Relaxed structures from a DFT study of one Ar atom in amorphous Si3N4

They can include metastable forms, forms that only their symmetry keeps from distorting, and reference structures, such as a clean host or a free molecule. Many lattices were held, and may come from another functional. Learned potentials proposed many of the starting structures, and made any amorphous part.

A cell of the film with one added Ar (1 Ar, 64 N and 48 Si atoms), relaxed in r2SCAN+rVV10:
113
Lattice="10.6199 -0.1581 -0.1058 -0.1581 10.6905 -0.1411 -0.1058 -0.1411 10.4792" pbc="T T T"
N 7.16 5.948 -0.083
Si 6.644 10.054 0.096
Si 0.338 1.452 0.2
Si 9.978 3.599 0.18
N 8.362 9.368 0.156
N 4.11 1.649 0.325
N 5.413 4.214 0.345
Si 8.856 5.787 0.284
N 9.391 1.976 0.37
N 2.176 6.545 0.4
N 3.378 9.373 0.499
N 9.859 7.045 0.741
Si 4.609 8.088 0.706
N 6.896 0.951 1.012
Si 3.32 0.339 1.173
Si 4.503 3.083 1.204
Si 5.983 5.624 1.186
N 8.995 4.459 1.328
Si 0.906 7.345 1.345
N 5.993 8.906 1.288
Si 9.316 8.546 1.36
N 1.624 1.115 1.519
N 2.997 3.951 1.566
N 4.577 6.588 1.591
N 0.429 9.094 1.69
Si 3.012 5.725 1.982
Si 1.921 2.851 2.397
Si 0.6 10.598 2.545
Si 6.876 1.489 2.627
N 5.378 2.475 2.602
N 6.763 5.241 2.651
N 3.792 0.241 2.796
N 9.906 0.444 2.765
N 0.355 3.36 2.793
Si 8.263 4.387 2.849
N 1.524 6.443 2.766
N 8.32 8.123 2.765
Si 6.734 8.849 2.872
N 8.117 2.632 3.115
Si 9.736 1.978 3.334
N 6.917 -0.083 3.571
Si 4.253 1.702 3.603
N 4.011 5.301 3.775
Si 5.656 5.759 3.843
N 2.858 2.618 3.851
N 9.408 5.343 3.932
Si 3.06 9.837 3.864
N 5.891 7.581 4.008
Si 9.125 7.209 4.094
N 1.446 10.448 4.105
N 2.886 8.143 4.172
Si 0.145 4.304 4.307
Si 1.454 7.255 4.351
N -0.008 8.204 4.427
N 4.584 9.664 4.646
Si 3.226 4.081 4.701
N 10.153 2.685 4.928
Si 4.416 8.028 4.915
Si 6.008 0.022 5.02
N 5.059 1.428 5.057
N 1.658 4.679 5.102
Si 0.24 9.769 5.191
N 6.445 5.507 5.327
N 9.756 0.045 5.545
N 8.24 7.649 5.512
Si 6.609 7.167 5.8
N 1.443 6.968 6.12
Si 10.259 1.619 6.204
N 4.018 3.659 6.209
Si 5.128 2.339 6.441
N 4.945 7.46 6.443
N 6.792 -0.187 6.547
N 6.667 2.988 6.553
Si 8.518 -0.084 6.724
Si 6.83 4.664 6.67
Si 1.673 5.414 6.67
Ar 3.433 9.882 6.773
N 0.76 9.573 6.868
Si 8.591 7.694 7.222
N 8.923 1.527 7.314
N 8.435 4.494 7.259
N 0.999 1.7 7.409
Si 0.922 7.974 7.421
Si 7.961 2.843 7.646
N 0.619 4.459 7.641
N 7.053 7.053 7.606
N 10.029 6.898 7.75
N 8.732 9.309 7.661
Si 3.91 4.299 7.802
N 2.938 5.66 7.891
N 4.995 1.439 7.955
Si 9.83 5.175 7.998
N 5.57 4.973 8.107
Si 5.402 6.893 8.059
Si 6.091 0.097 8.164
Si 1.108 0.151 8.201
Si 1.314 3.09 8.474
N 3.052 3.105 8.687
N 2.094 8.142 8.681
N 2.612 0.207 9.087
Si 3.702 1.572 9.113
N 7.519 0.263 9.22
N 5.149 9.766 9.157
Si 8.847 9.94 9.212
N 7.317 2.959 9.281
Si 2.761 6.686 9.321
Si 3.297 9.363 9.256
N -0.016 0.041 9.547
N 4.441 7.234 9.496
Si 6.412 4.373 9.585
N 9.63 4.776 9.598
N 0.72 2.862 10.063
Si 7.703 1.617 10.312

A cell of the film with one added Ar (1 Ar, 64 N and 48 Si atoms), relaxed in r2SCAN+rVV10:
113
Lattice="10.6199 -0.1581 -0.1058 -0.1581 10.6905 -0.1411 -0.1058 -0.1411 10.4792" pbc="T T T"
N 7.185 5.689 -0.015
Si 0.373 1.466 0.128
Si 9.978 3.588 0.137
N 4.065 1.613 0.238
N 9.402 1.948 0.281
N 5.306 4.191 0.302
Si 8.879 5.741 0.337
N 3.466 9.458 0.294
N 2.175 6.571 0.383
N 8.693 9.733 0.399
Si 7.003 10.187 0.448
Si 4.617 8.12 0.609
N 9.83 7.081 0.77
N 6.955 1.077 1.129
Si 4.409 3.068 1.136
Si 3.345 0.316 1.158
Si 5.941 5.555 1.163
Si 0.917 7.337 1.336
N 6.017 8.995 1.259
N 9.063 4.419 1.369
N 1.615 1.117 1.488
N 2.927 3.943 1.533
Si 9.421 8.602 1.47
N 4.593 6.63 1.562
N 0.519 9.094 1.736
Si 3.009 5.73 1.987
Si 1.878 2.857 2.39
N 5.296 2.491 2.542
Si 0.748 -0.043 2.67
Si 6.806 1.58 2.732
N 6.728 5.26 2.651
N 3.778 0.194 2.814
N 9.881 0.456 2.796
N 0.324 3.332 2.831
N 1.494 6.425 2.756
N 8.288 8.146 2.76
Si 8.245 4.407 2.865
Si 6.695 8.86 2.907
N 8.075 2.669 3.176
Si 9.698 1.99 3.363
N 6.758 -0.115 3.611
Si 4.216 1.712 3.572
N 3.943 5.297 3.693
N 2.82 2.604 3.829
Si 5.573 5.788 3.807
N 9.387 5.367 3.932
N 5.758 7.709 4.008
Si 2.95 9.947 3.977
Si 9.093 7.209 4.084
N 2.828 8.232 4.061
N 1.364 10.557 4.11
Si 0.118 4.309 4.318
Si 1.421 7.308 4.295
N -0.055 8.243 4.388
Si 3.194 4.072 4.678
N 5.106 1.52 4.976
N 10.069 2.724 4.952
Si 4.263 8.164 4.962
Si 5.878 0.027 5.082
N 1.633 4.633 5.107
Si 0.181 9.812 5.142
N 4.277 9.844 5.099
N 6.361 5.518 5.288
N 8.155 7.655 5.441
N 9.707 0.077 5.551
Si 6.473 7.177 5.723
N 1.388 6.954 6.043
Si 10.199 1.655 6.211
N 4.02 3.68 6.157
N 4.715 7.377 6.338
Si 5.147 2.377 6.4
N 6.712 2.971 6.436
N 6.802 -0.18 6.519
Si 1.633 5.412 6.645
Si 8.498 -0.057 6.731
Si 6.704 4.668 6.671
N 0.806 9.581 6.76
Si 8.493 7.745 7.129
N 0.969 1.751 7.338
N 8.33 4.558 7.298
Si 0.865 7.974 7.331
N 8.892 1.528 7.381
N 6.844 7.249 7.421
Si 7.916 2.866 7.616
N 0.539 4.482 7.604
N 9.934 6.931 7.677
N 8.727 9.343 7.678
Si 3.928 4.333 7.766
N 5.008 1.424 7.903
N 2.867 5.631 7.872
Si 5.218 7.711 7.942
Si 5.982 0.009 8.047
Si 1.143 0.184 8.042
Si 9.759 5.207 7.979
N 5.57 4.731 8.079
N 4.842 9.385 8.327
Si 1.293 3.127 8.42
N 3.027 3.104 8.607
N 2.031 8.101 8.597
N 2.677 0.187 8.778
Si 3.676 1.579 9
Si 3.19 9.345 9.019
Si 8.928 9.999 9.23
N 7.286 2.892 9.256
Si 2.752 6.664 9.279
N 0.069 0.07 9.448
N 7.31 0.085 9.367
Si 6.333 4.286 9.542
N 4.423 7.194 9.459
N 9.643 4.803 9.601
Ar 7.285 7.813 9.705
N 0.73 2.884 10.023
Si 7.682 1.624 10.297

A cell of the film (64 N and 48 Si atoms), relaxed in r2SCAN+rVV10:
112
Lattice="10.6199 -0.1581 -0.1058 -0.1581 10.6905 -0.1411 -0.1058 -0.1411 10.4792" pbc="T T T"
N 7.134 5.948 -0.073
N 8.386 9.354 0.125
Si 6.671 10.023 0.066
Si 0.36 1.446 0.151
Si 9.972 3.586 0.196
N 4.048 1.61 0.27
N 9.404 1.95 0.339
N 5.377 4.224 0.335
Si 8.826 5.768 0.304
N 2.149 6.566 0.388
N 3.381 9.399 0.435
Si 4.583 8.094 0.707
N 9.827 7.014 0.796
N 6.904 0.914 1.005
Si 4.442 3.071 1.138
Si 3.339 0.304 1.219
Si 5.949 5.626 1.196
N 8.918 4.418 1.325
Si 0.886 7.345 1.345
N 5.99 8.89 1.263
Si 9.285 8.532 1.369
N 1.62 1.098 1.514
N 2.959 3.947 1.547
N 4.554 6.605 1.623
N 0.397 9.091 1.679
Si 3.003 5.722 2.016
Si 1.895 2.842 2.385
N 5.327 2.453 2.513
Si 0.547 10.605 2.514
Si 6.81 1.466 2.617
N 9.843 0.436 2.735
N 6.709 5.298 2.688
N 0.32 3.353 2.759
N 1.521 6.46 2.771
N 8.266 8.134 2.776
N 3.798 0.189 2.871
Si 8.195 4.385 2.859
Si 6.675 8.862 2.885
N 8.052 2.615 3.111
Si 9.68 1.971 3.309
N 6.729 -0.133 3.599
Si 4.251 1.719 3.581
N 2.842 2.607 3.835
N 3.951 5.306 3.758
N 9.368 5.336 3.92
Si 5.568 5.86 3.858
Si 2.965 9.933 4.026
Si 9.092 7.207 4.09
N 5.766 7.742 4.102
N 1.353 10.502 4.082
N 2.88 8.215 4.191
Si 0.11 4.297 4.286
Si 1.458 7.295 4.329
N -0.034 8.202 4.408
Si 3.194 4.073 4.694
N 10.107 2.681 4.894
N 5.157 1.553 4.982
Si 5.89 0.036 5.1
N 1.619 4.622 5.104
Si 4.308 8.192 5.133
Si 0.195 9.775 5.157
N 4.272 9.882 5.194
N 6.374 5.589 5.341
N 9.733 0.054 5.536
N 8.22 7.652 5.513
Si 6.565 7.24 5.831
N 1.455 6.939 6.073
Si 10.241 1.633 6.184
N 4.015 3.683 6.193
Si 5.151 2.385 6.412
N 6.65 10.485 6.392
N 6.673 3.058 6.546
N 4.907 7.5 6.551
Si 8.518 -0.068 6.721
Si 6.825 4.733 6.668
Si 1.65 5.39 6.652
N 0.844 9.565 6.769
Si 8.611 7.702 7.212
N 8.908 1.554 7.301
N 8.427 4.544 7.279
N 0.996 1.71 7.365
Si 0.971 7.978 7.359
Si 7.955 2.88 7.642
N 0.596 4.449 7.638
N 7.059 7.086 7.622
N 8.776 9.32 7.637
N 10.061 6.913 7.734
Si 3.902 4.306 7.792
N 5.035 1.428 7.891
N 2.902 5.64 7.896
Si 9.837 5.194 8.018
Si 1.184 0.137 8.088
Si 6.104 0.079 8.126
N 5.559 4.996 8.116
Si 5.42 6.909 8.119
Si 1.314 3.082 8.453
N 2.152 8.139 8.603
N 3.062 3.074 8.651
N 2.754 0.122 8.78
Si 3.726 1.528 9.025
N 5.181 9.721 9.095
N 7.535 0.248 9.205
Si 3.362 9.338 9.16
Si 8.899 9.944 9.191
N 7.304 2.957 9.282
Si 2.745 6.681 9.312
N 0.062 0.034 9.487
N 4.427 7.221 9.526
Si 6.395 4.372 9.588
N 9.632 4.78 9.621
N 0.727 2.864 10.046
Si 7.703 1.6 10.301

A cell of the film (64 N and 48 Si atoms), relaxed in r2SCAN+rVV10:
112
Lattice="10.3632 -0.0408 -0.1365 -0.0434 10.8633 -0.0032 -0.1375 -0.0039 10.6154" pbc="T T T"
Si 5.669 2.198 0.151
N 7.393 10.547 0.197
N 4.689 3.605 0.444
N 10.065 4.346 0.407
N 7.257 5.479 0.383
N 4.601 6.345 0.401
N 2.22 7.418 0.352
Si 1.378 8.934 0.373
Si 2.923 3.814 0.461
N 1.817 2.389 0.617
N 2.549 10.17 0.774
Si 5.609 5.077 0.935
Si 9.011 7.859 0.897
N 9.132 1.799 0.968
N 10.269 9.013 1.103
Si 0.205 2.862 1.196
Si 8.747 5.053 1.275
Si 2.274 0.885 1.427
Si 3.219 6.578 1.458
N 6.318 1.782 1.796
N 2.526 4.995 1.767
N 7.544 8.197 1.79
Si 7.256 9.901 1.808
N 9.512 6.527 1.941
Si 7.942 2.224 2.23
N 0.957 0.481 2.424
N 3.601 1.408 2.366
N 8.1 3.925 2.377
N 5.625 10.138 2.562
N 5.556 5.203 2.698
Si 0.003 9.916 2.704
Si 5.223 0.939 2.8
N 0.632 3.127 2.92
N 3.742 7.379 2.887
N 8.645 10.247 2.878
Si 1.709 4.502 3.219
Si 6.985 4.602 3.44
Si 7.513 7.58 3.434
Si 4.698 8.876 3.361
Si -0.068 7.098 3.558
N 0.871 8.62 3.643
Si 0.793 1.603 3.698
Si 4.931 6.43 3.764
N 8.097 1.715 3.917
Si 3.419 2.166 3.929
N 5.914 7.857 3.992
N 3.053 3.86 4.14
N 0.876 5.745 4.138
N 7.626 5.996 4.078
Si 8.697 0.209 4.362
N 4.934 1.537 4.39
N 8.991 7.846 4.507
N 3.585 9.484 4.516
N -0.03 0.524 4.757
N 2.116 1.581 4.831
N 6.651 3.654 4.757
Si 2.043 8.693 4.896
Si 7.748 2.525 5.394
N 4.539 5.795 5.531
Si 3.417 4.318 5.734
Si 8.15 6.399 5.677
Si 1.256 0.566 5.875
Si 0.996 5.841 5.917
N 2.143 7.247 5.91
N 8.18 10.385 5.855
Si 5.877 4.566 5.999
Si 8.837 8.812 6.033
Si 5.207 1.771 6.05
N 9.688 5.726 6.243
Si 3.814 9.923 6.208
N 1.966 9.875 6.259
N 4.685 3.407 6.435
N 6.812 1.579 6.494
N 9.05 2.949 6.465
N 7.562 7.809 6.543
N 2.05 4.658 6.714
N 7.229 5.23 6.663
N 4.316 0.571 6.843
Si 3.631 7.109 6.8
N 4.667 8.506 6.803
Si 8.736 4.541 7.136
N 10.056 8.755 7.189
Si 7.607 0.292 7.334
N 0.648 0.806 7.421
Si 6.28 8.317 7.52
Si 9.869 1.983 7.731
Si 1.069 9.983 7.975
N 6.621 9.94 8.138
Si 1.984 3.713 8.285
Si 3.609 1.022 8.365
N 3.042 2.51 8.437
N 3.396 6.928 8.503
N 8.731 0.947 8.555
N 0.288 3.404 8.581
Si 10.002 7.84 8.683
N 2.679 10.448 8.666
N 8.555 4.99 8.766
N 6.163 7.049 8.759
N 0.483 6.352 8.908
Si 10.151 4.766 9.367
N 0.702 9.085 9.41
Si 7.537 6.21 9.459
Si 2.068 6.409 9.496
Si 4.708 7.315 9.632
N 2.227 4.716 9.713
Si 5.98 10.216 9.719
N 6.837 2.349 9.803
N 8.683 7.509 9.836
N 4.699 0.675 9.919
N 4.782 8.996 10.059
Si 3.51 10.141 10.101
Si 8.038 1.265 10.162

A cell of the film with one added Ar (1 Ar, 64 N and 48 Si atoms), relaxed in r2SCAN+rVV10:
113
Lattice="10.3632 -0.0408 -0.1365 -0.0434 10.8633 -0.0032 -0.1375 -0.0039 10.6154" pbc="T T T"
Si 5.665 2.174 0.209
N 7.4 10.535 0.196
N 10.056 4.342 0.394
N 7.259 5.498 0.395
N 4.602 6.345 0.409
N 2.22 7.419 0.353
Si 1.378 8.934 0.374
Si 2.923 3.814 0.485
N 1.815 2.391 0.62
N 4.677 3.569 0.56
N 2.541 10.171 0.775
Si 9.025 7.859 0.904
N 9.139 1.788 0.973
Si 5.608 5.082 0.965
N 10.274 9.019 1.108
Si 0.201 2.86 1.191
Si 8.75 5.057 1.271
Si 2.267 0.883 1.426
Si 3.214 6.58 1.461
N 6.333 1.742 1.823
N 2.503 5.007 1.762
N 7.553 8.193 1.79
Si 7.258 9.894 1.808
N 9.531 6.525 1.938
Si 7.952 2.213 2.237
N 0.954 0.484 2.426
N 3.6 1.386 2.361
N 8.093 3.918 2.355
N 5.619 10.111 2.549
N 5.558 5.212 2.714
Si 0.004 9.919 2.712
Si 5.215 0.903 2.796
N 0.615 3.129 2.915
N 3.736 7.375 2.892
N 8.642 10.246 2.883
Si 1.69 4.504 3.21
Si 6.999 4.606 3.426
Si 7.512 7.582 3.432
Si 4.695 8.863 3.362
Si -0.069 7.099 3.562
N 0.87 8.62 3.648
Si 0.79 1.606 3.699
Si 4.921 6.43 3.772
N 8.126 1.72 3.923
Si 3.424 2.159 3.919
N 5.914 7.848 3.997
N 3.036 3.855 4.107
N 0.873 5.746 4.143
N 7.656 5.995 4.054
Si 8.704 0.208 4.368
N 4.933 1.496 4.373
N 8.987 7.854 4.511
N 3.584 9.479 4.516
N 6.662 3.641 4.724
N -0.02 0.51 4.755
N 2.117 1.587 4.83
Si 2.041 8.694 4.899
Si 7.758 2.531 5.39
N 4.528 5.786 5.518
Si 3.396 4.309 5.697
Si 8.152 6.411 5.66
Si 1.261 0.568 5.877
Si 5.866 4.552 5.945
Si 0.995 5.846 5.92
N 2.142 7.25 5.916
N 8.182 10.395 5.864
Si 5.207 1.745 6.02
Si 8.836 8.819 6.04
N 9.687 5.739 6.245
Si 3.817 9.917 6.205
N 4.663 3.368 6.312
N 1.97 9.878 6.262
N 6.81 1.598 6.492
N 9.051 2.961 6.469
N 7.56 7.817 6.543
N 7.222 5.231 6.612
N 2.05 4.658 6.707
N 4.33 0.556 6.843
Si 3.627 7.117 6.811
N 4.671 8.506 6.802
Si 8.72 4.558 7.12
N 10.06 8.755 7.191
Si 7.605 0.311 7.337
N 0.641 0.807 7.42
Si 6.286 8.343 7.524
Si 9.87 1.991 7.734
Si 1.07 9.986 7.976
N 6.612 9.966 8.138
Si 1.983 3.716 8.284
Si 3.612 1.02 8.356
N 3.031 2.5 8.388
N 3.395 6.955 8.514
N 8.725 0.965 8.56
N 0.288 3.412 8.588
Ar 5.293 4.453 8.682
Si 10.016 7.834 8.683
N 2.677 10.455 8.669
N 8.53 5.008 8.753
N 6.189 7.132 8.794
N 0.492 6.339 8.91
Si 10.122 4.769 9.356
N 0.709 9.082 9.41
Si 7.539 6.244 9.473
Si 2.077 6.4 9.503
Si 4.711 7.342 9.649
N 2.277 4.708 9.708
Si 5.976 10.225 9.724
N 8.708 7.509 9.846
N 4.691 0.683 9.931
N 6.829 2.332 9.851
N 4.774 9.014 10.078
Si 3.502 10.153 10.106
Si 8.041 1.255 10.176

A cell of the film with one added Ar (1 Ar, 64 N and 48 Si atoms), relaxed in r2SCAN+rVV10:
113
Lattice="10.3632 -0.0408 -0.1365 -0.0434 10.8633 -0.0032 -0.1375 -0.0039 10.6154" pbc="T T T"
Si 5.638 2.214 0.168
N 7.396 10.582 0.177
N 10.069 4.362 0.416
N 7.265 5.488 0.387
N 4.616 6.349 0.414
N 2.229 7.358 0.373
Si 1.429 8.869 0.365
N 4.679 3.619 0.478
Si 2.925 3.831 0.506
N 1.854 2.433 0.709
N 2.591 10.132 0.8
Si 5.619 5.082 0.945
Si 9.033 7.854 0.886
N 9.086 1.864 0.976
N 10.307 8.996 1.077
Si 0.201 2.891 1.234
Si 8.747 5.065 1.283
Si 2.306 0.875 1.45
Si 3.24 6.565 1.482
N 6.307 1.795 1.798
N 2.534 5.003 1.803
N 7.561 8.211 1.77
Si 7.272 9.917 1.788
N 9.515 6.533 1.952
Si 7.92 2.256 2.233
N 0.974 0.48 2.429
N 3.62 1.392 2.382
N 8.092 3.952 2.392
N 5.646 10.147 2.561
N 5.555 5.222 2.706
Si 0.022 9.908 2.685
Si 5.238 0.942 2.814
N 3.747 7.392 2.9
N 8.665 10.254 2.852
N 0.609 3.14 2.955
Si 1.706 4.505 3.243
Si 6.98 4.627 3.448
Si 7.525 7.597 3.424
Si 4.711 8.888 3.355
Si -0.066 7.101 3.567
N 0.882 8.617 3.634
Si 0.791 1.604 3.701
Si 4.937 6.446 3.776
N 8.077 1.714 3.905
Si 3.417 2.161 3.936
N 5.926 7.871 3.987
N 7.629 6.016 4.081
N 3.047 3.853 4.156
N 0.873 5.749 4.154
Si 8.692 0.212 4.341
N 4.932 1.544 4.397
N 8.997 7.863 4.506
N 3.595 9.49 4.513
N -0.04 0.527 4.746
N 2.114 1.57 4.833
N 6.635 3.67 4.752
Si 2.058 8.683 4.883
Si 7.731 2.534 5.372
N 4.535 5.8 5.536
Si 3.408 4.319 5.746
Si 8.144 6.412 5.679
N 8.164 10.389 5.834
Si 1.243 0.554 5.868
Si 0.992 5.844 5.931
N 2.143 7.247 5.919
Si 5.868 4.572 6.004
Si 8.828 8.823 6.032
Si 5.188 1.782 6.052
Si 3.821 9.921 6.205
N 9.68 5.742 6.251
N 1.971 9.864 6.25
N 9.046 2.968 6.421
N 4.677 3.415 6.449
N 6.791 1.593 6.462
N 7.555 7.819 6.538
N 2.041 4.657 6.727
N 7.222 5.241 6.66
N 4.317 0.567 6.843
Si 3.629 7.103 6.81
N 4.661 8.5 6.807
Si 8.725 4.546 7.124
N 10.044 8.748 7.197
Si 7.563 0.305 7.297
N 0.611 0.768 7.4
Si 6.276 8.317 7.52
Si 9.836 1.98 7.678
Si 1.101 9.915 7.938
N 6.607 9.944 8.121
Si 1.974 3.699 8.301
Si 3.609 1.013 8.365
N 3.022 2.489 8.428
N 8.614 1.035 8.486
N 3.406 6.902 8.51
N 0.276 3.369 8.579
Si 10.035 7.773 8.661
N 2.683 10.443 8.667
N 8.542 4.965 8.762
N 6.173 7.05 8.762
N 0.491 6.281 8.888
N 0.854 8.909 9.349
Si 10.136 4.729 9.363
Si 7.543 6.203 9.457
Si 2.07 6.381 9.5
Si 4.715 7.306 9.636
N 2.234 4.691 9.73
Si 5.982 10.219 9.707
N 6.785 2.425 9.809
N 8.713 7.488 9.827
N 4.698 0.675 9.919
N 4.794 8.99 10.05
Si 7.979 1.338 10.141
Si 3.521 10.132 10.102
Ar 0.261 0.503 10.159

A cell of the film with one added Ar (1 Ar, 64 N and 48 Si atoms), relaxed in r2SCAN+rVV10:
113
Lattice="10.3632 -0.0408 -0.1365 -0.0434 10.8633 -0.0032 -0.1375 -0.0039 10.6154" pbc="T T T"
Si 5.588 2.024 0.149
N 7.774 10.202 0.233
N 10.021 4.234 0.341
N 2.298 7.43 0.343
Si 1.42 8.922 0.339
N 7.304 5.446 0.375
N 4.683 6.43 0.397
N 4.801 3.592 0.494
Si 3.01 3.816 0.46
N 1.934 2.409 0.584
N 2.576 10.161 0.715
Si 0.144 2.64 0.927
Si 5.661 5.123 0.948
Si 9.046 7.818 0.897
N -0.036 8.993 1.231
N 9.003 1.777 1.29
Si 8.786 4.989 1.291
Si 2.315 0.88 1.378
Si 3.286 6.615 1.462
N 2.58 5.022 1.709
N 6.269 1.724 1.756
N 7.572 8.067 1.835
Si 7.332 9.764 1.838
N 9.588 6.464 1.903
Si 7.809 2.243 2.346
N 0.974 0.482 2.375
N 3.595 1.334 2.398
N 8.035 3.93 2.406
N 5.688 10.111 2.566
N 5.561 5.277 2.692
Si 0.057 9.895 2.668
Si 5.216 0.895 2.818
N 0.66 3.109 2.797
N 8.698 10.178 2.846
N 3.773 7.424 2.903
Si 1.706 4.463 3.128
Si 4.746 8.894 3.402
Si 6.943 4.626 3.456
Si -0.012 7.09 3.509
Si 7.55 7.533 3.486
Si 0.766 1.636 3.641
N 0.931 8.623 3.609
Si 4.951 6.473 3.776
N 7.873 1.616 3.94
Si 3.365 2.11 3.938
N 5.955 7.869 4.038
N 3.058 3.831 4.07
N 0.939 5.747 4.089
N 7.654 5.964 4.12
Si 8.671 0.194 4.262
N 4.888 1.477 4.409
N 9.062 7.831 4.442
N 10.267 0.528 4.567
N 3.632 9.526 4.552
N 6.509 3.619 4.698
N 2.042 1.593 4.864
Si 2.083 8.732 4.861
Si 7.736 2.58 5.349
N 4.558 5.813 5.489
Si 3.426 4.368 5.62
Si 8.166 6.276 5.731
N 8.12 10.24 5.675
Si 1.015 5.895 5.848
Si 1.109 0.588 5.889
N 2.175 7.299 5.887
Si 5.135 1.821 6.034
Si 5.875 4.575 5.968
Si 8.877 8.696 5.966
N 9.067 2.988 6.2
N 1.918 9.907 6.214
N 9.749 5.739 6.253
Si 3.766 9.984 6.268
N 4.601 3.425 6.425
N 6.761 1.608 6.485
N 7.588 7.734 6.509
N 2.118 4.768 6.638
N 7.263 5.133 6.641
Si 3.639 7.177 6.813
N 4.708 8.565 6.811
Si 7.316 0.117 6.895
N 4.253 0.668 6.903
Si 8.909 4.387 7.102
N 10.068 8.645 7.154
N 0.383 0.578 7.447
Si 6.326 8.264 7.488
Si 1.046 9.855 7.921
N 6.786 9.903 8.065
N 2.224 2.259 8.241
Si 1.934 3.922 8.155
Si 3.387 1.057 8.369
N 0.226 3.672 8.364
Si 0.429 1.903 8.536
N 3.432 7.059 8.527
N 2.681 10.357 8.589
Ar 5.872 3.911 8.718
N 8.52 5.034 8.696
Si 10.025 7.775 8.684
N 6.193 7.1 8.776
N 0.55 6.317 8.982
Si 10.054 4.819 9.362
N 0.698 9.033 9.39
Si 7.553 6.221 9.458
Si 2.16 6.402 9.517
N 2.499 4.692 9.6
Si 4.772 7.482 9.663
Si 6.356 10.373 9.691
N 6.767 1.313 9.774
N 9.925 1.464 9.806
N 8.716 7.471 9.837
N 4.224 1.024 9.948
N 4.96 9.238 10.021
Si 3.567 10.243 10.057
Si 8.4 0.976 10.483

A cell of the film with one added Ar (1 Ar, 64 N and 48 Si atoms), relaxed in r2SCAN+rVV10:
113
Lattice="10.3632 -0.0408 -0.1365 -0.0434 10.8633 -0.0032 -0.1375 -0.0039 10.6154" pbc="T T T"
Si 8.528 1.085 -0.067
Si 5.726 2.145 0.109
N 7.598 10.373 0.219
N 4.836 3.643 0.328
Si 1.38 8.942 0.334
Si 3.024 3.856 0.443
N 10.01 4.252 0.36
N 7.286 5.455 0.353
N 4.639 6.429 0.404
N 2.242 7.447 0.36
N 1.961 2.441 0.577
N 2.533 10.195 0.724
Si 5.648 5.147 0.908
Si 8.996 7.831 0.869
Si 0.149 2.661 0.988
N 10.261 8.996 1.046
Si 8.76 5.008 1.287
Si 2.264 0.9 1.403
N 8.997 1.834 1.367
Si 3.251 6.62 1.457
N 2.574 5.022 1.727
N 6.248 1.82 1.767
N 7.539 8.127 1.814
Si 7.276 9.825 1.813
N 9.531 6.498 1.903
N 0.946 0.482 2.433
N 3.562 1.383 2.371
Si 7.787 2.309 2.383
N 8.021 3.993 2.448
Si 0 9.9 2.641
N 5.641 10.169 2.55
N 5.52 5.285 2.665
Si 5.184 0.962 2.793
N 0.674 3.101 2.814
N 8.668 10.228 2.834
N 3.724 7.44 2.89
Si 1.683 4.483 3.143
Si 10.285 7.052 3.385
Si 4.693 8.927 3.355
Si 6.891 4.668 3.472
Si 7.498 7.583 3.468
N 0.861 8.623 3.589
Si 0.715 1.636 3.695
Si 4.913 6.495 3.758
Si 3.317 2.154 3.906
N 7.849 1.667 3.959
N 5.9 7.911 4.003
N 3.026 3.864 4.098
N 0.861 5.738 4.101
N 7.559 6.021 4.143
Si 8.622 0.225 4.271
N 4.836 1.557 4.376
N 8.998 7.847 4.465
N 3.562 9.544 4.492
N 10.211 0.572 4.691
N 6.451 3.683 4.735
Si 2.024 8.722 4.837
N 2.028 1.608 4.859
Si 7.663 2.616 5.366
N 4.506 5.84 5.489
Si 3.388 4.4 5.648
N 7.918 10.217 5.578
Si 8.095 6.37 5.737
Si 1.156 0.621 5.932
Si 0.941 5.887 5.871
N 2.099 7.291 5.876
Si 5.059 1.888 6.001
Si 5.809 4.622 6.014
Si 8.794 8.763 5.966
N 8.98 3.079 6.208
N 1.908 9.887 6.203
Si 3.742 9.969 6.192
N 9.664 5.786 6.274
N 6.651 1.63 6.428
N 4.564 3.48 6.523
N 7.532 7.798 6.56
N 2.075 4.771 6.665
N 7.163 5.236 6.695
Si 7.068 0.082 6.795
N 4.21 0.662 6.821
Si 3.566 7.178 6.804
N 4.634 8.547 6.754
Si 8.722 4.464 7.069
N 10.001 8.772 7.153
Si 6.224 8.286 7.518
N 0.77 0.705 7.571
Ar 8.742 0.767 7.908
Si 1.134 9.874 7.926
N 6.517 9.957 8.044
Si 2.037 3.941 8.215
Si 3.523 0.988 8.367
N 2.528 2.328 8.473
N 0.378 3.579 8.502
N 3.373 7.087 8.517
N 2.766 10.326 8.633
N 8.5 4.963 8.712
Si 9.982 7.811 8.65
Si 0.755 1.916 8.833
N 6.132 7.056 8.755
N 0.493 6.328 8.957
Si 10.06 4.772 9.347
Si 7.519 6.199 9.42
N 0.716 9.029 9.361
Si 2.096 6.454 9.512
N 2.508 4.783 9.639
N 6.909 1.613 9.745
Si 4.734 7.455 9.669
Si 6.147 10.574 9.673
N 8.667 7.489 9.802
N 4.578 0.804 9.896
N 10.071 1.434 10.013
N 4.931 9.133 10.097
Si 3.58 10.14 10.114
